Relaxed structures: CuAgGeS2Te

Biaxial strain was applied to CuAgGeS2Te in the (010) plane. Positive strain is tensile. Indices refer to the conventional cell of the ordered crystal (Cm). The atoms and the rest of the lattice relaxed, so that the only stress is the imposed one.

CuAgGeS2Te (Cm), relaxed in PBEsol (our DFT code):
{"group": "Cm", "cell": {"a": 12.89, "b": 3.991, "c": 5.745, "beta": 115.57}, "sites": [["Ag", "2a", 0.3183, 0, 0.3007], ["Cu", "2a", 0.183, 0.5, 0.702], ["Ge", "2a", 0.4979, 0.5, 0.9156], ["S", "2a", 0.1589, 0, 0.8536], ["S", "2a", 0.3267, 0.5, 0.576], ["Te", "2a", 0.0152, 0.5, 0.2303]]}

CuAgGeS2Te (Cm), relaxed in N12 (VASP):
{"group": "Cm", "cell": {"a": 12.919, "b": 3.995, "c": 5.801, "beta": 115.53}, "sites": [["Ag", "2a", 0.3184, 0, 0.2988], ["Cu", "2a", 0.1835, 0.5, 0.7027], ["Ge", "2a", 0.4978, 0.5, 0.9163], ["S", "2a", 0.1553, 0, 0.8524], ["S", "2a", 0.33, 0.5, 0.5835], ["Te", "2a", 0.015, 0.5, 0.2245]]}

CuAgGeS2Te (Cm), relaxed in r2SCANh (our DFT code):
{"group": "Cm", "cell": {"a": 12.991, "b": 4.007, "c": 5.851, "beta": 115.49}, "sites": [["Ag", "2a", 0.3173, 0, 0.2976], ["Cu", "2a", 0.1833, 0.5, 0.7026], ["Ge", "2a", 0.4984, 0.5, 0.9171], ["S", "2a", 0.1546, 0, 0.8511], ["S", "2a", 0.3312, 0.5, 0.5876], ["Te", "2a", 0.0152, 0.5, 0.2222]]}

CuAgGeS2Te (Cm), -1.5% biaxial strain in the (010) plane, relaxed in r2SCAN (our DFT code):
{"group": "Cm", "cell": {"a": 12.795, "b": 4.065, "c": 5.75, "beta": 115.37}, "sites": [["Ag", "2a", 0.3171, 0, 0.3027], ["Cu", "2a", 0.1824, 0.5, 0.7046], ["Ge", "2a", 0.4985, 0.5, 0.9176], ["S", "2a", 0.1569, 0, 0.848], ["S", "2a", 0.3292, 0.5, 0.5811], ["Te", "2a", 0.0157, 0.5, 0.2242]]}

CuAgGeS2Te (Cm), -1.5% biaxial strain in the (010) plane, relaxed in PBEsol (our DFT code):
{"group": "Cm", "cell": {"a": 12.696, "b": 4.044, "c": 5.657, "beta": 115.56}, "sites": [["Ag", "2a", 0.1818, 0.5, 0.6944], ["Cu", "2a", 0.3171, 0, 0.2934], ["Ge", "2a", 0.0021, 0, 0.0841], ["S", "2a", 0.1744, 0, 0.4291], ["S", "2a", 0.3402, 0.5, 0.1494], ["Te", "2a", 0.4846, 0, 0.7714]]}

CuAgGeS2Te (Cm), -1.5% biaxial strain in the (010) plane, relaxed in N12 (VASP):
{"group": "Cm", "cell": {"a": 12.73, "b": 4.044, "c": 5.712, "beta": 115.52}, "sites": [["Ag", "2a", 0.3183, 0, 0.3031], ["Cu", "2a", 0.1832, 0.5, 0.7064], ["Ge", "2a", 0.4978, 0.5, 0.9168], ["S", "2a", 0.1562, 0, 0.8496], ["S", "2a", 0.3289, 0.5, 0.5785], ["Te", "2a", 0.0155, 0.5, 0.2239]]}

CuAgGeS2Te (Cm), -1.5% biaxial strain in the (010) plane, relaxed in r2SCANh (our DFT code):
6
Lattice="5.7245 2.8627 -2.0276 5.7246 2.8623 2.027 0.1088 -5.7634 0.0001" pbc="T T T"
Te 5.633 -1.713 0
S 1.989 -1.432 0
Ge 0.025 -0.467 0
Ag 7.893 -0.112 -0.001
Cu 3.665 0.118 -0.001
S 9.682 3.961 -0.001

CuAgGeS2Te (Cm), +1.5% biaxial strain in the (010) plane, relaxed in r2SCAN (our DFT code):
{"group": "Cm", "cell": {"a": 13.184, "b": 3.97, "c": 5.926, "beta": 115.37}, "sites": [["Ag", "2a", 0.3173, 0, 0.2934], ["Cu", "2a", 0.1836, 0.5, 0.6997], ["Ge", "2a", 0.498, 0.5, 0.9163], ["S", "2a", 0.1546, 0, 0.8528], ["S", "2a", 0.3311, 0.5, 0.5902], ["Te", "2a", 0.0155, 0.5, 0.2258]]}

CuAgGeS2Te (Cm), +1.5% biaxial strain in the (010) plane, relaxed in PBEsol (our DFT code):
{"group": "Cm", "cell": {"a": 13.083, "b": 3.942, "c": 5.83, "beta": 115.56}, "sites": [["Ag", "2a", 0.3183, 0, 0.2964], ["Cu", "2a", 0.1832, 0.5, 0.6981], ["Ge", "2a", 0.4978, 0.5, 0.9153], ["S", "2a", 0.158, 0, 0.8562], ["S", "2a", 0.3277, 0.5, 0.5807], ["Te", "2a", 0.0149, 0.5, 0.2316]]}

CuAgGeS2Te (Cm), +1.5% biaxial strain in the (010) plane, relaxed in N12 (VASP):
{"group": "Cm", "cell": {"a": 13.118, "b": 3.952, "c": 5.886, "beta": 115.52}, "sites": [["Ag", "2a", 0.1815, 0.5, 0.7051], ["Cu", "2a", 0.3156, 0, 0.2989], ["Ge", "2a", 0.0025, 0, 0.0847], ["S", "2a", 0.169, 0, 0.4121], ["S", "2a", 0.3459, 0.5, 0.1455], ["Te", "2a", 0.4854, 0, 0.7756]]}

CuAgGeS2Te (Cm), +1.5% biaxial strain in the (010) plane, relaxed in r2SCANh (our DFT code):
{"group": "Cm", "cell": {"a": 13.191, "b": 3.963, "c": 5.94, "beta": 115.49}, "sites": [["Ag", "2a", 0.3173, 0, 0.2933], ["Cu", "2a", 0.1843, 0.5, 0.7013], ["Ge", "2a", 0.498, 0.5, 0.9163], ["S", "2a", 0.1533, 0, 0.8534], ["S", "2a", 0.3322, 0.5, 0.5918], ["Te", "2a", 0.0149, 0.5, 0.2221]]}

CuAgGeS2Te (Cm), +3% biaxial strain in the (010) plane, relaxed in r2SCAN (our DFT code):
{"group": "Cm", "cell": {"a": 13.379, "b": 3.93, "c": 6.013, "beta": 115.37}, "sites": [["Ag", "2a", 0.3173, 0, 0.2897], ["Cu", "2a", 0.1849, 0.5, 0.6993], ["Ge", "2a", 0.4975, 0.5, 0.9154], ["S", "2a", 0.1534, 0, 0.8546], ["S", "2a", 0.3318, 0.5, 0.594], ["Te", "2a", 0.0151, 0.5, 0.2252]]}

CuAgGeS2Te (Cm), +3% biaxial strain in the (010) plane, relaxed in PBEsol (our DFT code):
{"group": "Cm", "cell": {"a": 13.276, "b": 3.898, "c": 5.916, "beta": 115.56}, "sites": [["Ag", "2a", 0.3182, 0, 0.293], ["Cu", "2a", 0.1836, 0.5, 0.6946], ["Ge", "2a", 0.4978, 0.5, 0.915], ["S", "2a", 0.1573, 0, 0.8586], ["S", "2a", 0.3287, 0.5, 0.5849], ["Te", "2a", 0.0145, 0.5, 0.2321]]}

CuAgGeS2Te (Cm), +3% biaxial strain in the (010) plane, relaxed in N12 (VASP):
{"group": "Cm", "cell": {"a": 13.312, "b": 3.914, "c": 5.973, "beta": 115.52}, "sites": [["Ag", "2a", 0.1813, 0.5, 0.7083], ["Cu", "2a", 0.3144, 0, 0.299], ["Ge", "2a", 0.0029, 0, 0.0857], ["S", "2a", 0.1682, 0, 0.4081], ["S", "2a", 0.3472, 0.5, 0.1438], ["Te", "2a", 0.4861, 0, 0.7768]]}

CuAgGeS2Te (Cm), +3% biaxial strain in the (010) plane, relaxed in r2SCANh (our DFT code):
{"group": "Cm", "cell": {"a": 13.385, "b": 3.926, "c": 6.028, "beta": 115.49}, "sites": [["Ag", "2a", 0.3172, 0, 0.2897], ["Cu", "2a", 0.1861, 0.5, 0.7023], ["Ge", "2a", 0.4975, 0.5, 0.9152], ["S", "2a", 0.1519, 0, 0.855], ["S", "2a", 0.333, 0.5, 0.5954], ["Te", "2a", 0.0144, 0.5, 0.2207]]}

CuAgGeS2Te (Cm), +3% biaxial strain in the (010) plane, other dimensions held, relaxed in r2SCAN (our DFT code):
{"group": "Cm", "cell": {"a": 13.379, "b": 4.015, "c": 6.013, "beta": 115.37}, "sites": [["Ag", "2a", 0.1821, 0.5, 0.7058], ["Cu", "2a", 0.3156, 0, 0.2978], ["Ge", "2a", 0.0023, 0, 0.0851], ["S", "2a", 0.1685, 0, 0.4071], ["S", "2a", 0.3465, 0.5, 0.1477], ["Te", "2a", 0.485, 0, 0.7783]]}

CuAgGeS2Te (Cm), +3% biaxial strain in the (010) plane, other dimensions held, relaxed in PBEsol (our DFT code):
{"group": "Cm", "cell": {"a": 13.276, "b": 3.991, "c": 5.916, "beta": 115.56}, "sites": [["Ag", "2a", 0.3187, 0, 0.2978], ["Cu", "2a", 0.1831, 0.5, 0.6973], ["Ge", "2a", 0.498, 0.5, 0.9149], ["S", "2a", 0.1575, 0, 0.8562], ["S", "2a", 0.3285, 0.5, 0.5835], ["Te", "2a", 0.0143, 0.5, 0.2286]]}

CuAgGeS2Te (Cm), +3% biaxial strain in the (010) plane, other dimensions held, relaxed in N12 (VASP):
{"group": "Cm", "cell": {"a": 13.312, "b": 3.994, "c": 5.973, "beta": 115.52}, "sites": [["Ag", "2a", 0.3195, 0, 0.296], ["Cu", "2a", 0.1852, 0.5, 0.7038], ["Ge", "2a", 0.4972, 0.5, 0.9138], ["S", "2a", 0.1528, 0, 0.8541], ["S", "2a", 0.3315, 0.5, 0.5908], ["Te", "2a", 0.0138, 0.5, 0.2196]]}

CuAgGeS2Te (Cm), +3% biaxial strain in the (010) plane, other dimensions held, relaxed in r2SCANh (our DFT code):
{"group": "Cm", "cell": {"a": 13.385, "b": 4.007, "c": 6.028, "beta": 115.49}, "sites": [["Ag", "2a", 0.3178, 0, 0.2939], ["Cu", "2a", 0.1858, 0.5, 0.7062], ["Ge", "2a", 0.4975, 0.5, 0.9142], ["S", "2a", 0.152, 0, 0.8529], ["S", "2a", 0.3326, 0.5, 0.5942], ["Te", "2a", 0.0143, 0.5, 0.2167]]}
